Relaxed structures: Rb2OsF6

One point defect at a time was put into Rb2OsF6: Rb vacancy; Cu interstitial. The perfect cell has 27 atoms. Its lattice was held, and the atoms relaxed.

Rb2OsF6 (P-3m1), spin-polarized, relaxed in r2SCAN+rVV10:
{"group": "P-3m1", "cell": {"a": 5.909, "c": 4.681}, "sites": [["F", "6i", 0.1597, 0.3195, 0.7725], ["Os", "1a", 0, 0, 0], ["Rb", "2d", "1/3", "2/3", 0.2883]]}

A neutral Rb vacancy in Rb2OsF6 (P-3m1), 27-atom cell, spin-polarized, relaxed in r2SCAN:
{"group": "R3", "cell": {"a": 10.336, "c": 14.293}, "sites": [["F", "9b", 0.0017, 0.5099, 0.2578], ["F", "9b", 0.0021, 0.8213, 0.4098], ["F", "9b", 0.0069, 0.5127, 0.5938], ["F", "9b", 0.1542, 0.6713, 0.7389], ["F", "9b", 0.1581, 0.821, 0.2594], ["F", "9b", 0.1615, 0.6685, 0.4059], ["Os", "9b", 0.0024, 0.6684, 0.3323], ["Rb", "3a", 0, 0, 0.565], ["Rb", "3a", 0, 0, 0.8994], ["Rb", "9b", 0.0029, 0.3262, 0.1015]]}

A neutral Rb vacancy in Rb2OsF6 (P-3m1), 27-atom cell, spin-polarized, relaxed in PBEsol:
{"group": "R3", "cell": {"a": 10.322, "c": 14.374}, "sites": [["F", "9b", 0.0033, 0.5111, 0.5912], ["F", "9b", 0.0046, 0.8208, 0.7429], ["F", "9b", 0.0048, 0.5162, 0.9257], ["F", "9b", 0.1546, 0.67, 0.0715], ["F", "9b", 0.1607, 0.6679, 0.7402], ["F", "9b", 0.1631, 0.8219, 0.5929], ["Os", "9b", 0.0045, 0.6687, 0.6656], ["Rb", "3a", 0, 0, 0.2353], ["Rb", "3a", 0, 0, 0.8975], ["Rb", "9b", 0.0038, 0.3219, 0.4356]]}

A neutral Rb vacancy in Rb2OsF6 (P-3m1), 27-atom cell, spin-polarized, relaxed in r2SCAN+rVV10:
{"group": "R3", "cell": {"a": 10.234, "c": 14.044}, "sites": [["F", "9b", 0.001, 0.5081, 0.5905], ["F", "9b", 0.0014, 0.8237, 0.7441], ["F", "9b", 0.006, 0.5101, 0.9259], ["F", "9b", 0.1549, 0.6703, 0.0739], ["F", "9b", 0.1582, 0.8226, 0.5915], ["F", "9b", 0.1622, 0.6687, 0.7405], ["Os", "9b", 0.0004, 0.6651, 0.3324], ["Rb", "3a", 0, 0, 0.2343], ["Rb", "3a", 0, 0, 0.9], ["Rb", "9b", 0.0026, 0.3284, 0.433]]}

A neutral Cu interstitial in Rb2OsF6 (P-3m1), 27-atom cell, spin-polarized, relaxed in r2SCAN:
{"group": "R-3", "cell": {"a": 10.336, "c": 14.293}, "sites": [["Cu", "3b", 0, 0, 0.5], ["F", "18f", 0.0007, 0.8381, 0.2586], ["F", "18f", 0.0011, 0.8325, 0.5957], ["F", "18f", 0.0012, 0.1585, 0.0753], ["Os", "3a", 0, 0, 0], ["Os", "6c", 0, 0, 0.3289], ["Rb", "18f", 0.0006, 0.34, 0.5715]]}

A neutral Cu interstitial in Rb2OsF6 (P-3m1), 27-atom cell, spin-polarized, relaxed in PBEsol:
{"group": "R-3", "cell": {"a": 10.322, "c": 14.374}, "sites": [["Cu", "3b", 0, 0, 0.5], ["F", "18f", 0.0003, 0.8382, 0.2613], ["F", "18f", 0.0007, 0.1576, 0.075], ["F", "18f", 0.0009, 0.8304, 0.5965], ["Os", "3a", 0, 0, 0], ["Os", "6c", 0, 0, 0.3313], ["Rb", "18f", 0.0003, 0.6606, 0.428]]}

A neutral Cu interstitial in Rb2OsF6 (P-3m1), 27-atom cell, spin-polarized, relaxed in r2SCAN+rVV10:
{"group": "R-3", "cell": {"a": 10.234, "c": 14.044}, "sites": [["Cu", "3b", 0, 0, 0.5], ["F", "18f", 0.0006, 0.8361, 0.2565], ["F", "18f", 0.0008, 0.1598, 0.0764], ["F", "18f", 0.0009, 0.8306, 0.5964], ["Os", "3a", 0, 0, 0], ["Os", "6c", 0, 0, 0.3271], ["Rb", "18f", 0.001, 0.3387, 0.5717]]}
